Relaxed point defects in ZnAsBa2GaO3 (P21/c)

Each is one defect in a periodic cell, named by the atoms that it adds and removes. Nearby atoms may have rearranged, and its site needn't be the most stable one. Unless it was free, the lattice is the bulk crystal's, which may come from another functional.

One interstitial O atom (As16Ba32Ga16O49Zn16, charge -2), loosely relaxed in r2SCAN:
129
Lattice="0 11.8206 0 0.2863 5.9103 -11.618 -17.0798 0 -0.1116" pbc="T T T"
O -4.76 10.126 -11.612
O -4.764 16.03 -11.608
O -11.793 10.615 -11.386
O -11.785 16.569 -11.389
Ga -11.35 6.219 -10.406
As -15.306 5.919 -10.301
Ba -2.984 11.903 -10.273
Ba -13.516 14.839 -10.278
Ba -9.81 14.866 -10.307
O -7.118 14.911 -10.257
Ba -3 5.989 -10.211
O -9.466 6.073 -10.243
Ba -6.843 6.074 -10.197
Ba -13.547 8.902 -10.235
Ba -9.706 8.949 -10.205
As -1.229 8.871 -10.197
O -7.07 9.015 -10.216
As -15.3 11.833 -10.234
Ba -6.834 11.973 -10.176
As -1.217 14.777 -10.201
Ga -5.22 9.154 -10.067
O -9.472 11.881 -10.114
Ga -5.265 15.063 -10.079
Ga -11.351 11.745 -10.038
O -4.768 7.673 -9.12
O -4.783 13.59 -9.135
O -11.812 7.228 -8.896
Zn -16.833 7.353 -8.853
Zn -16.842 10.354 -8.834
O -11.823 13.101 -8.847
Zn -16.809 16.244 -8.845
O -4.87 4.609 -8.706
O -4.812 10.526 -8.716
Zn 0.215 13.265 -8.718
O -11.713 10.184 -8.649
O -11.85 15.929 -8.446
Ga -11.334 14.462 -7.509
Ba -9.873 5.809 -7.415
O -9.467 8.677 -7.38
As -1.415 11.774 -7.371
O -9.467 14.608 -7.407
Ba -13.584 5.83 -7.326
O -7.192 5.752 -7.342
As -1.276 5.86 -7.297
Ba -6.866 8.671 -7.281
Ba -3.046 8.733 -7.346
As -15.423 8.863 -7.346
Ga -11.334 8.9 -7.261
O -7.1 11.643 -7.318
Ba -9.686 11.71 -7.287
Ba -6.889 14.583 -7.29
As -15.417 14.723 -7.329
Ba -3.066 14.666 -7.343
Ga -5.342 5.587 -7.167
Ga -5.245 11.5 -7.164
Ba -13.615 11.764 -7.134
O -4.846 7.055 -6.224
O -4.81 12.98 -6.21
O -11.827 7.505 -5.998
O -11.682 13.453 -5.989
Zn -16.904 4.402 -5.902
Zn -16.917 7.365 -5.916
O -11.554 10.283 -5.927
Zn -0.043 13.333 -5.854
O -4.944 4.216 -5.807
O -4.853 10.127 -5.802
Zn -0.024 10.284 -5.836
O -11.934 4.685 -5.512
Ga -11.46 6.185 -4.591
As -15.44 5.912 -4.459
O -7.185 9.019 -4.451
Ba -13.629 9.089 -4.456
O -13.244 11.762 -4.456
Ga -11.462 11.979 -4.548
Ba -13.607 2.827 -4.388
As -1.5 3.042 -4.391
Ba -9.907 3.136 -4.447
O -7.24 3.064 -4.43
Ba -3.157 5.967 -4.429
O -9.591 6.051 -4.425
Ba -6.985 6.058 -4.371
As -1.486 8.786 -4.394
Ba -9.79 8.963 -4.415
As -15.898 11.826 -4.445
O -9.604 11.807 -4.445
Ba -3.078 11.903 -4.429
Ba -6.945 11.974 -4.37
Ga -5.381 3.221 -4.268
Ga -5.333 9.15 -4.265
O -4.907 1.754 -3.311
O -4.931 7.663 -3.301
Zn -16.978 4.429 -3.051
O -11.939 7.188 -3.083
Zn -16.994 7.352 -3.053
O -11.543 13.219 -2.951
Zn -0.13 1.491 -2.876
O -5.009 4.597 -2.894
Zn -0.106 10.297 -2.878
O -4.951 10.521 -2.897
O -11.83 10.012 -2.69
O -11.98 4.143 -2.598
Ba -13.678 11.747 -1.757
Ga -11.495 8.523 -1.698
Ga -11.429 2.712 -1.601
As -15.585 2.897 -1.577
As -15.572 8.856 -1.592
Ba -7.035 2.764 -1.46
Ba -3.212 2.841 -1.514
O -7.322 5.729 -1.508
Ba -13.742 5.827 -1.499
As -1.431 5.861 -1.489
O -9.617 8.619 -1.503
Ba -7.022 8.648 -1.477
Ba -3.199 8.737 -1.514
Ba -9.933 11.595 -1.528
O -7.293 11.628 -1.548
Ga -5.47 5.583 -1.36
Ba -10.007 5.722 -1.434
Ga -5.437 11.492 -1.359
As -1.581 11.76 -1.407
O -9.586 2.928 -1.347
O -5.011 1.15 -0.392
O -4.994 7.056 -0.414
O -12.03 7.593 -0.201
O -12.009 1.677 -0.144
Zn -17.035 4.415 -0.114
Zn -17.049 7.374 -0.129
Zn -17.051 10.335 -0.132
Zn -0.024 1.451 -0.021

One interstitial As atom (As17Ba32Ga16O48Zn16, charge +1), loosely relaxed in r2SCAN:
129
Lattice="0 11.8206 0 0.2863 5.9103 -11.618 -17.0798 0 -0.1116" pbc="T T T"
Zn -16.765 7.412 -11.704
Zn -16.763 10.383 -11.71
O -4.769 10.133 -11.625
O -4.774 16.042 -11.621
Zn -16.755 16.21 -11.568
Zn 0.25 13.213 -11.519
O -11.77 10.645 -11.279
O -11.8 16.556 -11.322
Ga -11.318 6.222 -10.404
As -15.285 5.933 -10.318
Ba -9.733 9.049 -10.265
O -7.124 9.061 -10.258
Ba -3.02 11.92 -10.258
Ga -11.31 12.125 -10.338
Ba -3.021 6.012 -10.236
O -9.46 6.087 -10.23
Ba -6.836 6.107 -10.205
As -1.268 8.888 -10.224
Ba -13.552 8.958 -10.209
As -15.295 11.837 -10.17
O -9.453 12.002 -10.171
Ba -6.835 12.022 -10.188
As -1.275 14.802 -10.174
Ba -13.543 14.867 -10.179
Ba -9.734 14.974 -10.242
O -7.121 14.966 -10.249
Ga -5.273 9.188 -10.085
Ga -5.268 15.095 -10.074
O -4.807 7.704 -9.152
O -4.797 13.609 -9.148
Zn -16.818 10.303 -8.977
Zn -16.843 13.331 -8.86
Zn -16.826 4.485 -8.844
O -11.784 7.166 -8.841
Zn 0.184 7.302 -8.815
O -11.827 13.048 -8.789
O -4.846 4.631 -8.721
O -4.846 10.541 -8.722
O -11.893 10.012 -8.354
O -11.836 15.906 -8.39
Ga -11.35 8.517 -7.494
As -15.404 8.655 -7.479
Ga -11.373 14.416 -7.462
Ba -9.795 5.681 -7.369
Ba -3.123 8.737 -7.378
As -1.337 11.837 -7.359
Ba -3.101 14.683 -7.352
As -15.406 14.855 -7.414
O -7.186 5.715 -7.346
Ba -13.602 5.785 -7.319
As -1.331 5.88 -7.3
O -9.501 8.687 -7.33
Ba -6.892 8.659 -7.295
Ba -9.811 11.59 -7.348
O -7.178 11.62 -7.331
O -9.517 14.545 -7.297
Ba -6.897 14.556 -7.29
Ga -5.335 5.577 -7.177
Ga -5.321 11.493 -7.17
Ba -13.698 11.681 -7.219
Zn -0.072 10.056 -6.378
O -4.85 7.06 -6.253
O -4.851 12.976 -6.236
Zn -16.906 7.305 -5.961
Zn -0.019 13.513 -6.019
Zn -16.918 4.451 -5.918
O -11.761 7.539 -5.937
O -11.884 13.504 -5.903
O -4.908 4.231 -5.813
O -4.88 10.136 -5.817
O -11.847 4.744 -5.512
O -11.967 10.66 -5.441
Ga -11.349 6.193 -4.553
Ga -11.448 12.157 -4.563
Ba -9.829 3.137 -4.446
O -7.233 3.127 -4.439
As -1.453 3.058 -4.39
Ba -13.617 3.2 -4.384
As -15.466 5.938 -4.429
Ba -3.141 6.015 -4.45
O -9.514 6.068 -4.378
Ba -6.929 6.111 -4.387
Ba -13.507 8.776 -4.38
As -1.316 8.941 -4.372
Ba -9.831 9.077 -4.443
O -7.235 9.065 -4.433
As -16.039 10.402 -4.446
Ba -3.116 11.95 -4.439
O -9.594 12.002 -4.401
Ba -6.954 12.028 -4.389
As -15.604 12.632 -4.439
Ga -5.378 3.27 -4.269
Ga -5.381 9.209 -4.265
O -4.88 7.722 -3.358
O -4.914 1.787 -3.334
Zn -16.98 4.449 -3.007
O -11.858 7.121 -2.996
Zn -16.992 7.299 -2.963
O -11.96 13.07 -3.008
O -4.971 4.642 -2.915
O -4.956 10.557 -2.909
Zn -0.108 1.685 -2.709
O -11.95 4.112 -2.57
O -11.999 9.966 -2.566
Zn -0.168 10.042 -2.343
Ga -11.514 2.597 -1.667
Ga -11.488 8.509 -1.625
Ba -13.825 11.667 -1.553
O -9.658 2.711 -1.488
Ba -7.041 2.734 -1.487
Ba -3.244 2.86 -1.524
As -15.551 3.029 -1.462
Ba -9.93 5.671 -1.508
O -7.328 5.699 -1.536
As -1.481 5.879 -1.479
O -9.642 8.661 -1.464
Ba -7.041 8.656 -1.48
Ba -3.264 8.742 -1.497
Ba -9.952 11.591 -1.538
O -7.327 11.611 -1.544
Ga -5.478 5.571 -1.361
Ba -13.755 5.784 -1.442
As -15.552 8.657 -1.379
Ga -5.471 11.493 -1.364
As -1.48 11.83 -1.425
O -5.018 1.156 -0.423
O -5.022 7.064 -0.437
O -12.038 1.664 -0.128
O -12.002 7.571 -0.088

One interstitial As atom (As17Ba32Ga16O48Zn16, charge +3), loosely relaxed in r2SCAN:
129
Lattice="0 11.8206 0 0.2863 5.9103 -11.618 -17.0798 0 -0.1116" pbc="T T T"
Zn -16.753 10.282 -11.665
O -4.76 10.135 -11.621
O -4.764 16.041 -11.628
Zn 0.197 16.294 -11.611
Zn 0.176 13.203 -11.47
O -11.808 10.68 -11.273
O -11.815 16.581 -11.276
Ga -11.31 6.248 -10.377
Ga -11.309 12.167 -10.365
As -15.333 5.898 -10.288
Ba -3.069 6.015 -10.277
Ba -9.723 9.083 -10.275
O -7.122 9.065 -10.262
Ba -9.724 14.999 -10.253
O -7.126 14.982 -10.253
O -9.46 6.116 -10.211
Ba -6.845 6.121 -10.201
As -1.27 8.87 -10.197
Ba -13.543 8.97 -10.185
As -15.329 11.848 -10.217
Ba -3.079 11.928 -10.197
O -9.46 12.028 -10.2
Ba -6.847 12.03 -10.193
As -1.257 14.805 -10.218
Ba -13.534 14.895 -10.177
Ga -5.275 9.191 -10.087
Ga -5.28 15.109 -10.077
O -4.787 7.71 -9.163
O -4.814 13.622 -9.149
Zn -16.824 16.208 -8.86
O -11.81 7.184 -8.827
Zn 0.165 7.348 -8.849
Zn 0.175 10.357 -8.752
O -11.813 13.107 -8.814
O -4.84 4.636 -8.729
O -4.848 10.534 -8.711
Zn 0.211 13.33 -8.683
O -11.899 10.019 -8.361
O -11.888 15.947 -8.369
Ga -11.327 8.532 -7.505
Ga -11.374 14.465 -7.463
Ba -9.784 5.706 -7.364
As -1.423 5.774 -7.423
Ba -3.107 8.745 -7.385
Ba -9.78 11.623 -7.373
Ba -3.13 14.657 -7.361
O -7.178 5.719 -7.34
Ba -13.591 5.825 -7.282
O -9.486 8.692 -7.346
Ba -6.876 8.653 -7.304
As -15.47 8.838 -7.326
O -7.176 11.607 -7.32
Ba -13.597 11.742 -7.295
As -1.355 11.841 -7.33
O -9.526 14.604 -7.308
Ba -6.912 14.569 -7.285
As -15.398 14.78 -7.294
Ga -5.328 5.576 -7.182
Ga -5.327 11.485 -7.162
O -4.818 7.053 -6.264
Zn 0.009 7.203 -6.201
O -4.854 12.977 -6.247
Zn -16.92 10.521 -6.068
Zn 0.034 4.379 -5.895
O -11.774 7.595 -5.94
O -11.891 13.568 -5.902
O -4.896 4.224 -5.819
O -4.834 10.137 -5.813
Zn 0.109 13.333 -5.809
O -11.751 10.771 -5.539
O -11.972 4.796 -5.447
Ga -11.397 6.254 -4.552
Ga -11.363 12.255 -4.571
Ba -3.176 5.973 -4.458
Ba -9.74 9.083 -4.453
Ba -3.174 11.962 -4.451
As -1.419 2.992 -4.4
Ba -13.672 3.075 -4.369
Ba -9.839 3.222 -4.441
O -7.247 3.172 -4.44
As -15.636 5.928 -4.399
O -9.554 6.115 -4.392
Ba -6.937 6.126 -4.389
As -1.362 8.841 -4.384
Ba -13.283 9.13 -4.446
O -7.201 9.06 -4.442
As -15.497 11.839 -4.437
O -9.532 12.139 -4.354
Ba -6.952 12.053 -4.39
Ga -5.399 3.289 -4.271
Ga -5.359 9.213 -4.266
As -16.093 8.408 -4.236
O -4.922 1.799 -3.356
O -4.829 7.728 -3.376
O -11.904 7.211 -3.016
O -11.97 13.108 -3.015
Zn 0.051 1.535 -2.915
O -4.97 4.641 -2.912
O -4.932 10.556 -2.909
Zn -0.037 4.322 -2.805
Zn 0.034 10.604 -2.804
O -12.003 4.128 -2.567
Zn -0.161 7.016 -2.48
O -11.911 10.059 -2.519
Ga -11.525 2.634 -1.658
Ga -11.46 8.536 -1.638
As -15.661 8.725 -1.587
O -7.327 11.595 -1.556
Ba -7.062 2.749 -1.491
O -9.676 2.766 -1.48
Ba -3.29 2.82 -1.529
As -15.537 2.938 -1.53
Ba -9.919 5.703 -1.522
O -7.32 5.703 -1.536
Ba -13.718 5.806 -1.471
O -9.62 8.634 -1.472
Ba -7.031 8.649 -1.472
Ba -3.256 8.747 -1.497
Ba -9.918 11.648 -1.53
Ba -13.739 11.717 -1.475
As -1.522 11.854 -1.472
Ga -5.471 5.571 -1.354
Ga -5.483 11.482 -1.37
As -1.646 5.697 -1.326
O -5.033 1.152 -0.441
O -5.001 7.065 -0.438
O -12.041 1.689 -0.115
O -12.028 7.612 -0.107
Zn -0.016 1.494 -0.017

One interstitial As atom (As17Ba32Ga16O48Zn16, charge -1), loosely relaxed in r2SCAN:
129
Lattice="0 11.8206 0 0.2863 5.9103 -11.618 -17.0798 0 -0.1116" pbc="T T T"
Zn -16.753 10.303 -11.725
Zn -16.755 16.224 -11.714
O -4.785 10.174 -11.623
Zn 0.279 13.3 -11.587
O -4.773 16.082 -11.583
O -11.784 10.653 -11.319
O -11.789 16.568 -11.31
Ga -11.332 6.231 -10.371
Ga -11.315 12.143 -10.393
As -15.307 5.928 -10.261
Ba -3.023 5.996 -10.277
Ba -9.749 9.076 -10.262
O -7.166 9.075 -10.28
As -15.321 11.844 -10.257
Ba -3.066 11.904 -10.265
Ba -6.81 12.016 -10.277
Ba -9.751 14.976 -10.256
O -9.483 6.102 -10.19
Ba -6.872 6.115 -10.193
As -1.198 8.852 -10.233
Ba -13.561 8.965 -10.227
O -9.463 12.024 -10.247
As -1.234 14.781 -10.194
Ba -13.57 14.866 -10.182
O -7.134 14.977 -10.225
Ga -5.305 9.199 -10.131
Ga -5.274 15.088 -10.08
O -4.881 7.685 -9.213
O -4.781 13.625 -9.134
Zn -16.849 7.364 -8.857
O -11.825 7.184 -8.832
Zn -16.832 10.326 -8.847
O -11.802 13.088 -8.841
Zn -16.828 16.225 -8.841
O -4.83 4.636 -8.725
O -4.896 10.536 -8.725
Zn 0.188 13.245 -8.689
O -11.847 10.023 -8.427
O -11.859 15.931 -8.413
Ba -3.108 8.717 -7.596
Ga -11.409 8.548 -7.464
O -7.259 11.748 -7.471
Ga -11.399 14.449 -7.471
O -7.245 5.649 -7.374
Ba -9.842 5.696 -7.354
As -15.32 8.838 -7.409
Ba -9.818 11.619 -7.373
As -15.392 14.731 -7.354
Ba -3.092 14.659 -7.37
Ba -13.635 5.789 -7.315
As -1.271 5.853 -7.31
Ba -6.908 8.638 -7.289
O -9.554 8.662 -7.276
Ba -13.623 11.709 -7.314
Ba -6.937 14.535 -7.314
O -9.552 14.583 -7.303
Ga -5.39 5.535 -7.185
Ga -5.426 11.5 -7.187
As -1.296 11.729 -7.249
O -4.938 7.031 -6.28
O -4.906 12.995 -6.281
Zn -16.769 7.259 -6.041
Zn -16.765 10.366 -5.954
Zn -16.875 4.417 -5.919
O -11.911 7.578 -5.932
O -11.87 13.471 -5.937
O -4.909 4.196 -5.839
O -5.367 10.196 -5.809
Zn 0.132 13.3 -5.813
O -11.927 4.726 -5.53
O -11.938 10.632 -5.515
As -2.965 9.231 -4.7
Ga -11.515 6.212 -4.569
Ga -11.465 12.104 -4.566
Ba -9.9 3.137 -4.458
O -7.314 3.201 -4.475
Ba -3.182 6.032 -4.491
Ba -7.083 6.091 -4.45
As -15.395 11.901 -4.453
Ba -13.692 3.027 -4.409
As -1.355 3.023 -4.391
As -15.348 5.885 -4.443
O -9.664 6.092 -4.4
Ba -13.729 8.965 -4.401
Ba -9.884 9.033 -4.443
Ba -6.972 11.949 -4.369
O -9.61 11.955 -4.4
Ba -3.233 12.183 -4.42
Ga -5.466 3.316 -4.281
O -7.261 8.869 -4.325
As -0.757 8.669 -4.212
Ga -5.361 9.04 -4.174
O -5.061 1.835 -3.31
Zn -16.956 4.411 -3.018
O -11.971 7.189 -3.025
O -5.211 7.427 -3.041
O -11.923 13.092 -3.029
O -4.992 4.629 -2.928
Zn -16.817 10.428 -2.917
Zn 0.072 13.302 -2.931
Zn -16.8 7.14 -2.778
O -5.202 10.506 -2.821
O -12.002 4.119 -2.614
O -12.025 10.036 -2.614
Ga -11.528 2.646 -1.669
Ga -11.577 8.559 -1.66
As -15.512 2.917 -1.558
Ba -9.962 5.727 -1.561
O -7.366 5.78 -1.581
Ga -5.491 5.923 -1.64
O -9.678 2.796 -1.497
Ba -7.029 2.871 -1.48
Ba -3.29 2.919 -1.507
Ba -13.76 5.787 -1.482
O -9.725 8.698 -1.484
Ba -7.125 8.729 -1.461
As -15.432 8.832 -1.466
Ba -3.255 8.794 -1.511
Ba -9.978 11.634 -1.535
Ba -13.766 11.721 -1.487
As -1.425 11.773 -1.509
As -1.443 5.832 -1.443
O -7.409 11.684 -1.405
Ga -5.55 11.518 -1.314
O -4.981 1.176 -0.446
O -5.036 7.119 -0.329
Zn -17.061 1.456 -0.152
O -12.015 1.679 -0.129
O -12.039 7.592 -0.117

One interstitial As atom (As17Ba32Ga16O48Zn16, charge -3), loosely relaxed in r2SCAN:
129
Lattice="0 11.8206 0 0.2863 5.9103 -11.618 -17.0798 0 -0.1116" pbc="T T T"
Zn -16.774 13.308 -11.71
O -11.693 10.422 -11.601
O -4.806 16.084 -11.556
O -11.716 16.362 -11.562
O -4.766 10.086 -11.504
As -15.301 5.912 -10.287
Ba -3.026 5.977 -10.263
Ba -13.498 8.884 -10.274
As -15.312 11.825 -10.283
Ga -11.383 11.87 -10.266
Ba -3.088 11.868 -10.263
Ba -6.826 11.952 -10.268
Ga -11.405 5.971 -10.249
O -9.52 5.979 -10.174
Ba -6.919 6.073 -10.157
As -1.2 8.843 -10.231
Ba -9.785 8.919 -10.203
O -7.152 8.959 -10.203
O -9.496 11.892 -10.23
Ba -13.503 14.786 -10.225
Ba -9.798 14.82 -10.2
As -1.227 14.77 -10.202
O -7.131 14.908 -10.21
Ga -5.281 15.06 -10.055
Ga -5.295 9.116 -10.048
O -4.84 7.614 -9.124
O -4.756 13.595 -9.126
Zn -16.833 7.371 -8.877
Zn -16.827 10.34 -8.865
Zn -16.826 16.238 -8.864
O -11.804 7.31 -8.83
O -11.776 13.226 -8.815
Zn -16.86 13.252 -8.817
O -4.856 4.603 -8.696
O -11.769 10.245 -8.694
O -4.915 10.503 -8.658
O -11.784 16.147 -8.666
Ba -3.096 8.726 -7.534
O -7.252 11.829 -7.451
Ba -13.576 5.87 -7.365
As -15.317 8.859 -7.435
Ba -13.559 11.791 -7.36
Ba -3.1 14.662 -7.362
As -15.387 14.759 -7.375
O -7.226 5.721 -7.342
Ba -9.886 5.841 -7.312
As -1.276 5.851 -7.323
Ga -11.481 8.805 -7.338
O -9.588 8.769 -7.26
As -1.29 11.744 -7.256
Ba -9.855 11.762 -7.324
Ba -6.978 14.585 -7.29
Ga -11.468 14.704 -7.339
O -9.585 14.697 -7.273
Ga -5.374 5.581 -7.176
Ba -6.951 8.685 -7.243
Ga -5.433 11.54 -7.161
O -4.894 13.036 -6.259
O -4.911 7.049 -6.229
Zn -16.755 7.247 -6.075
Zn -16.757 10.361 -5.976
Zn -16.88 4.411 -5.934
O -11.898 7.431 -5.922
Zn -16.927 13.307 -5.937
O -11.861 13.337 -5.919
O -4.922 4.22 -5.813
O -11.851 4.49 -5.787
O -5.392 10.255 -5.759
O -11.849 10.398 -5.788
As -2.972 9.259 -4.635
O -7.306 3.149 -4.458
As -15.348 5.863 -4.469
Ga -11.584 5.949 -4.453
Ba -7.143 6.031 -4.465
Ba -3.184 6.017 -4.478
Ba -13.658 8.879 -4.451
As -15.392 11.878 -4.482
Ba -13.632 2.947 -4.445
Ba -9.935 2.989 -4.399
As -1.356 3.024 -4.394
O -9.699 5.966 -4.397
Ba -9.942 8.893 -4.396
Ga -11.539 11.849 -4.446
O -9.646 11.838 -4.377
Ba -3.241 12.217 -4.415
Ga -5.466 3.293 -4.267
O -7.256 8.8 -4.326
Ba -7.024 11.941 -4.326
As -0.759 8.648 -4.25
Ga -5.385 9.025 -4.173
O -5.051 1.829 -3.27
Zn -16.986 13.301 -3.057
Zn -16.963 4.429 -3.033
O -11.944 7.324 -3.013
O -5.191 7.417 -3.048
Zn -16.81 10.421 -2.951
O -11.898 13.241 -3.001
O -11.923 4.341 -2.872
O -5.025 4.619 -2.898
O -11.947 10.257 -2.875
Zn -16.772 7.149 -2.793
O -5.255 10.474 -2.783
Ga -5.516 6.034 -1.725
As -15.516 2.945 -1.581
O -7.37 5.842 -1.567
Ga -11.588 2.917 -1.535
O -9.7 2.921 -1.469
Ba -3.304 2.938 -1.484
Ba -13.695 5.877 -1.526
Ba -10.006 5.873 -1.512
Ga -11.647 8.814 -1.54
O -9.758 8.823 -1.467
Ba -3.271 8.809 -1.459
As -15.423 8.86 -1.494
Ba -13.702 11.816 -1.54
Ba -10.017 11.795 -1.485
As -1.422 11.774 -1.524
Ba -7.047 2.934 -1.428
As -1.441 5.854 -1.447
Ba -7.186 8.799 -1.432
O -7.398 11.762 -1.385
Ga -5.551 11.545 -1.299
O -4.937 1.172 -0.415
O -5.031 7.098 -0.321
Zn -17.05 1.459 -0.166
O -12.002 1.558 -0.116
Zn -17.04 4.394 -0.12
O -12.018 7.456 -0.102
Zn -17.035 10.314 -0.119

One interstitial Ba atom (As16Ba33Ga16O48Zn16, charge +2), loosely relaxed in r2SCAN:
129
Lattice="0 11.8206 0 0.2863 5.9103 -11.618 -17.0798 0 -0.1116" pbc="T T T"
O -4.728 15.938 -11.556
O -11.777 10.735 -11.436
O -11.912 16.636 -11.312
Ga -11.332 12.183 -10.432
As -15.311 5.95 -10.278
Ba -13.59 8.969 -10.333
Ba -9.884 9.015 -10.294
O -7.111 9.048 -10.277
Ba -2.822 11.822 -10.3
As -15.326 11.862 -10.285
Ba -6.905 11.862 -10.268
Ba -13.634 14.854 -10.289
Ba -9.621 14.88 -10.294
Ba -2.981 6.021 -10.236
As -1.203 8.875 -10.22
O -9.475 11.997 -10.222
O -7.026 14.83 -10.153
As -1.235 14.804 -10.216
Ga -5.232 9.126 -10.11
Ba -6.908 6.146 -10.001
Ga -5.191 15.045 -9.96
O -9.59 5.897 -9.949
Ga -11.461 5.692 -9.791
O -4.797 7.693 -9.088
O -4.748 13.469 -9.066
Zn -16.841 4.478 -8.866
O -11.949 7.239 -8.922
Zn -16.834 7.407 -8.855
O -11.767 13.222 -8.912
Zn -16.851 13.305 -8.864
Zn -16.827 10.351 -8.849
O -4.791 10.552 -8.795
O -4.835 4.608 -8.665
O -11.838 10.109 -8.549
O -11.831 16.105 -8.51
Ga -5.164 12.041 -7.737
Ga -11.496 8.587 -7.611
O -7.045 11.898 -7.547
Ga -11.388 14.571 -7.517
O -9.591 8.679 -7.425
As -15.371 8.883 -7.381
Ba -13.607 11.749 -7.365
Ba -9.803 11.658 -7.418
O -9.539 14.743 -7.388
As -15.384 14.783 -7.412
As -1.276 5.931 -7.307
Ba -6.803 8.847 -7.267
Ba -3.097 8.85 -7.293
As -1.278 11.812 -7.321
Ba -6.944 14.774 -7.313
Ba -2.909 14.772 -7.315
O -7.145 5.728 -7.237
Ba -13.737 5.92 -7.241
Ga -5.267 5.649 -7.119
Ba -9.807 5.802 -7.148
O -4.665 13.047 -6.316
O -4.839 7.139 -6.186
O -12.013 7.634 -6.115
Zn -16.906 7.434 -5.953
Zn -16.891 10.347 -5.956
Zn -16.9 13.321 -5.969
O -11.828 13.492 -6.047
Zn -16.896 4.463 -5.945
O -4.797 4.29 -5.813
O -11.931 4.669 -5.638
O -4.898 10.152 -5.632
O -11.88 10.673 -5.536
Ba -10.151 8.627 -4.777
Ba -6.561 12.223 -4.84
Ga -11.377 12.146 -4.611
O -9.482 12.116 -4.589
Ba -13.768 2.991 -4.538
Ba -9.751 3.046 -4.523
O -7.13 3.161 -4.481
As -15.442 5.959 -4.453
O -7.328 8.84 -4.539
As -15.446 11.854 -4.49
Ba -3.039 11.861 -4.502
As -1.338 2.993 -4.416
Ba -3.075 6.064 -4.432
As -1.345 8.904 -4.398
Ba -13.696 8.992 -4.443
Ga -5.265 3.336 -4.278
O -9.666 5.898 -4.309
Ba -6.942 6.081 -4.349
Ga -11.551 5.721 -4.193
Ga -5.458 9.127 -4.23
O -4.809 1.792 -3.441
O -4.927 7.718 -3.222
O -11.889 13.23 -3.165
Zn -16.96 4.45 -3.055
O -11.93 7.224 -3.089
Zn -16.966 10.368 -3.053
Zn -16.982 13.299 -3.063
Zn -16.975 7.405 -3.048
O -4.855 4.633 -2.924
Ba -8.462 10.465 -2.932
O -11.976 4.376 -2.835
O -5.582 10.522 -2.798
O -11.612 10.116 -2.599
Ga -11.593 2.872 -1.833
Ga -11.375 8.54 -1.718
Ba -3.139 2.762 -1.572
O -9.72 2.933 -1.608
As -15.515 2.962 -1.61
As -15.517 8.888 -1.582
Ba -7.031 2.693 -1.508
O -7.196 5.625 -1.488
Ba -9.831 5.72 -1.486
Ba -13.844 5.921 -1.496
As -1.405 5.888 -1.519
O -9.494 8.499 -1.494
Ba -3.103 8.754 -1.518
Ba -13.821 11.833 -1.534
As -1.424 11.781 -1.514
Ga -5.329 5.449 -1.328
Ba -6.753 8.319 -1.25
Ga -5.625 11.429 -1.165
O -7.502 11.761 -1.039
Ba -10.368 12.021 -0.993
O -4.973 1.113 -0.428
O -12.15 1.932 -0.375
O -4.827 6.921 -0.384
Zn -17.051 1.49 -0.155
Zn -17.058 7.417 -0.154
O -11.957 7.666 -0.17
Zn -17.035 4.419 -0.147
Zn -17.05 10.356 -0.126
O -4.969 4.076 -0.047
